Relaxed surfaces of InZn9C10N20 (P1)

Miller indices refer to the conventional cell with roughly a = 10.4 Å, b = 10.4 Å, c = 10.3 Å, alpha = 92.6°, beta = 93.3°, gamma = 75.0°. A slab's termination, or an adsorbate's site, needn't be the most stable one. Unless it was free, the lattice is the bulk crystal's, which may come from another functional.

A (111) slab (40 C, 4 In, 80 N and 36 Zn atoms), relaxed in r2SCAN with the first 80 atoms held:
160
Lattice="12.5867 0 0 -6.1488 13.5494 0 0 0 25.6687" pbc="T T F"
N -1.364 13.094 10.447
N 4.839 4.924 10.543
N 4.916 10.39 10.519
N -1.349 7.654 10.569
N 11.032 2.236 10.723
C 5.217 0.635 10.78
C 5.216 6.026 10.882
C -0.998 8.785 10.882
C 5.294 11.472 10.943
Zn 7.673 1.976 11.013
C -1.144 3.355 11.042
Zn 1.412 10.115 11.026
N 5.67 1.742 11.064
Zn 1.321 4.644 11.059
Zn 7.629 7.405 11.056
N -0.604 9.915 11.141
Zn -4.847 12.793 11.072
N 5.632 7.155 11.174
N -0.715 4.457 11.313
N 5.717 12.559 11.321
N 8.77 5.819 11.442
N 2.473 8.471 11.387
N 8.75 0.362 11.459
Zn 4.454 3.261 11.5
Zn 4.485 8.72 11.494
N -3.741 11.181 11.518
N 2.418 3.084 11.573
Zn -1.724 11.509 11.576
Zn -1.802 6.123 11.74
C 2.044 7.381 11.739
Zn 10.75 0.567 11.785
C 8.375 4.706 11.764
C 2.202 12.797 11.773
C 2.042 1.954 11.853
C -4.164 10.083 11.87
N 8.024 3.589 12.132
N 1.647 6.29 12.13
N 1.712 0.824 12.198
N 8.026 8.982 12.24
N 1.864 11.683 12.15
N -1.16 11.974 13.428
N 4.733 3.449 13.547
N 4.597 9.022 13.546
N 10.958 0.839 13.748
N -1.642 6.168 13.697
C -1.685 12.938 13.942
C 4.243 4.476 13.968
C 4.392 10.167 13.954
C 10.532 1.921 14.127
Zn 8.115 3.33 14.139
Zn 1.707 5.94 14.107
Zn 1.956 0.53 14.212
Zn 7.926 8.556 14.221
Zn 2.072 11.567 14.161
C -2.423 6.906 14.328
N 4.125 11.296 14.306
N 3.689 5.495 14.367
In -1.235 9.703 14.364
N 3.922 0.36 14.48
N 10.09 3.01 14.458
N 0.688 4.321 14.502
N 6.65 6.985 14.53
N 7.048 1.716 14.555
N -5.347 12.513 14.607
Zn -1.291 4.547 14.725
N 1.321 9.852 14.677
Zn 5.053 1.931 14.78
Zn 5.254 12.814 14.838
C 7.481 0.634 14.921
C 1.144 3.244 14.871
C 7.143 5.924 14.905
In 4.522 7.353 14.868
C 1.707 8.752 14.942
C -5.068 11.366 14.933
N -3.095 7.666 14.971
N 1.551 2.169 15.28
N 7.636 4.877 15.298
N 2.052 7.588 15.269
N 7.738 10.22 15.307
N 1.727 13.098 15.329
In 5.472 4.651 6.634
N 6.038 6.883 7.326
N 10.81 3.87 7.468
N 4.568 11.817 7.549
N -1.347 9.174 7.603
N 9.694 0.489 7.713
N 5.648 1.038 7.725
C -2.146 4.993 7.71
C 5.16 7.628 7.685
C -1.813 10.255 7.746
C 4.083 12.895 7.65
C 4.681 1.799 7.867
N -2.522 6.163 7.886
N -2.285 11.424 7.865
N 3.74 2.549 7.991
Zn 7.682 0.702 8.058
N 7.414 4.499 8.082
Zn 8.038 6.374 8.075
N 4.288 8.448 8.052
N 7.17 10.111 8.337
Zn -4.131 11.548 8.254
N 0.973 12.336 8.296
N 0.459 1.776 8.373
Zn 1.989 3.072 8.354
N 0.953 7.089 8.362
Zn 2.391 8.435 8.412
Zn -1 12.769 8.43
In 10.731 2.113 8.55
Zn -1.181 7.488 8.504
Zn 5.116 10.237 8.477
C 7.814 3.488 8.605
C 1.432 11.26 8.625
C 0.913 0.681 8.704
C 1.247 5.936 8.663
C 7.627 9.05 8.766
N 1.498 4.8 9.044
N 1.842 10.185 9.049
N 8.225 2.423 9.1
N -4.767 13.172 9.084
N 8.049 7.996 9.199
N -1.458 4.853 16.727
N -1.49 10.247 16.69
N 4.773 2.198 16.751
N 4.976 13.013 16.812
C -1.1 5.977 17.029
N 4.767 7.581 17.002
C -1.131 11.347 17.038
Zn -2.159 8.487 17.144
C 11.409 0.59 17.189
C 5.081 3.277 17.22
N -0.719 7.125 17.238
Zn 4.2 0.417 17.297
Zn 1.242 1.941 17.345
Zn 1.308 7.354 17.34
C 5.111 8.712 17.339
N -0.72 12.481 17.318
Zn 7.508 4.645 17.394
Zn 7.591 10.052 17.4
Zn 1.281 12.772 17.362
N 11.764 1.723 17.482
Zn 10.507 3.203 17.488
N 5.462 4.372 17.625
N 5.503 9.833 17.604
Zn 4.327 11.393 17.604
N 2.339 0.38 17.72
N 8.64 3.107 17.795
Zn 4.267 5.862 17.793
N 2.374 5.822 17.931
N 8.659 8.508 17.885
N 2.455 11.279 17.853
C 8.168 1.959 18.023
C 2.022 10.108 18.024
C -4.289 12.795 17.976
C 1.906 4.663 18.096
C 8.185 7.364 18.09
N 1.627 9.007 18.223
N 7.724 0.886 18.273
N 1.475 3.575 18.295
N 7.75 6.282 18.335
N -4.739 11.73 18.257

A (1-10) slab (40 C, 4 In, 80 N and 36 Zn atoms), relaxed in r2SCAN with the first 73 atoms held:
160
Lattice="10.2929 0 0 0.9295 16.4779 0 0 0 26.0015" pbc="T T F"
C 3.831 1.154 10.685
N 7.003 3.42 10.652
N 9.584 13.251 10.806
N 0.795 6.74 10.893
C 7.663 4.342 11.106
C 6.002 11.154 11.083
C 1.475 7.704 11.171
Zn 8.79 0.536 11.334
Zn 2.874 3.681 11.314
Zn 7.312 7.024 11.338
In 4.263 8.688 11.331
Zn 1.127 10.537 11.279
Zn 5.464 13.851 11.307
N 2.134 8.723 11.389
C 10.024 14.267 11.358
N 4.026 2.099 11.473
N 8.288 5.298 11.544
N 5.339 6.85 11.602
N 6.557 12.109 11.584
N 6.843 0.466 11.677
N 9.498 10.292 11.692
N 3.56 13.597 11.674
Zn 5.935 2.266 11.842
N 0.942 3.676 11.75
In 2.552 15.895 11.842
Zn 8.51 12.052 11.921
N 10.472 15.257 11.893
Zn 10.197 5.387 12.005
C 4.64 5.914 12.001
C 2.887 12.655 12.039
C 0.231 2.738 12.089
C 8.893 9.295 12.059
C 7.105 16.014 12.098
N 3.927 5.026 12.418
N 2.165 11.735 12.443
N 9.782 1.843 12.471
N 8.257 8.331 12.471
N 6.395 15.112 12.538
N 4.332 9.167 13.463
N 5.963 2.568 13.823
N 8.527 12.349 13.917
N 10.278 5.741 13.994
C 5.398 9.511 13.968
C 7.037 2.926 14.291
C 1.091 6.178 14.285
Zn 1.878 11.664 14.437
C 9.604 12.713 14.363
N 2.602 15.54 14.397
Zn 9.536 1.8 14.485
Zn 3.607 5.101 14.452
N 2.226 6.576 14.516
Zn 7.902 8.374 14.49
N 6.464 9.832 14.472
Zn 6.161 14.998 14.54
N 8.136 3.253 14.71
Zn 2.886 8.449 14.722
Zn 4.428 1.891 14.825
N 2.948 3.248 14.76
N 1.342 9.762 14.817
N 10.71 13.046 14.769
C 3.633 15.995 14.795
N 7.328 6.516 14.884
N 5.558 13.127 14.873
N 9.9 16.429 14.92
Zn 6.983 11.69 14.967
C 1.841 2.892 15.146
Zn 8.785 5.095 15.132
Zn 0.92 14.902 15.13
C 6.219 6.101 15.202
C 10.533 9.384 15.203
C 4.444 12.737 15.213
C 8.783 16.05 15.246
N 4.753 16.442 15.152
N 3.829 1.195 7.169
N 6.441 10.821 7.495
C 4.913 1.441 7.604
N 7.995 4.42 7.729
N 10.762 14.153 7.84
C 7.503 11.216 7.881
C 9.118 4.675 8.017
N 2.103 7.561 8.035
C 1.585 14.544 7.961
N 6.062 1.714 8.058
N 2.783 14.931 8.057
N 8.641 11.605 8.242
Zn 2.509 0.297 8.313
N 10.318 4.96 8.287
C 3.155 7.931 8.419
Zn 4.96 10.238 8.528
N 3.45 11.605 8.477
Zn 3.952 13.512 8.521
Zn 7.237 0.313 8.587
N 0.878 1.609 8.565
Zn 1.226 3.511 8.59
Zn 6.549 3.516 8.617
N 5.077 4.984 8.589
N 9.449 8.306 8.591
Zn 9.88 10.206 8.586
N 7.802 14.883 8.637
Zn 0.514 6.766 8.786
Zn 5.587 6.823 8.761
N 4.3 8.314 8.838
C 2.347 11.221 8.849
Zn 9.27 13.418 8.789
C 10.061 1.22 8.925
C 3.961 4.593 8.924
C 8.34 7.915 8.936
C 6.707 14.42 8.931
N 8.982 0.821 9.337
N 2.896 4.164 9.326
N 1.286 10.799 9.28
N 5.669 13.889 9.294
N 7.285 7.479 9.363
N 3.609 0.199 9.991
N 5.434 10.222 10.521
N 0.782 2.453 15.57
N 5.146 5.639 15.553
N 9.438 8.997 15.595
N 3.366 12.3 15.581
N 7.716 15.59 15.631
N 3.451 8.407 16.632
N 5.236 1.88 16.713
N 7.377 11.65 16.94
N 9.333 4.997 17.021
N 1.155 14.771 17.125
C 3.971 9.364 17.157
C 5.838 2.782 17.271
C 8.002 12.569 17.439
C 9.913 5.991 17.468
C 1.909 15.646 17.493
In 3.722 0.682 17.644
Zn 0.841 2.002 17.632
Zn 5.186 5.41 17.624
Zn 9.405 8.673 17.666
N 4.478 10.339 17.744
Zn 3.366 12.026 17.671
Zn 7.687 15.36 17.712
N 1.667 0.128 17.786
N 6.412 3.724 17.797
Zn 6.388 10.22 17.791
Zn 8.327 3.645 17.894
N 10.478 6.984 17.857
Zn 10.544 13.317 17.948
N 8.621 13.521 17.902
N 3.373 4.887 18.047
C 3.033 3.734 18.126
N 7.493 8.705 18.095
N 2.647 2.553 18.217
N 1.484 11.906 18.235
N 5.781 15.471 18.227
N 9.328 2.083 18.299
C 6.828 7.662 18.326
C 5.075 14.42 18.319
C 8.623 1.043 18.436
C 0.892 10.814 18.433
N 4.414 13.446 18.44
N 7.945 0.085 18.606
N 6.186 6.694 18.588
N 10.616 9.793 18.66
In 2.343 7.344 18.892
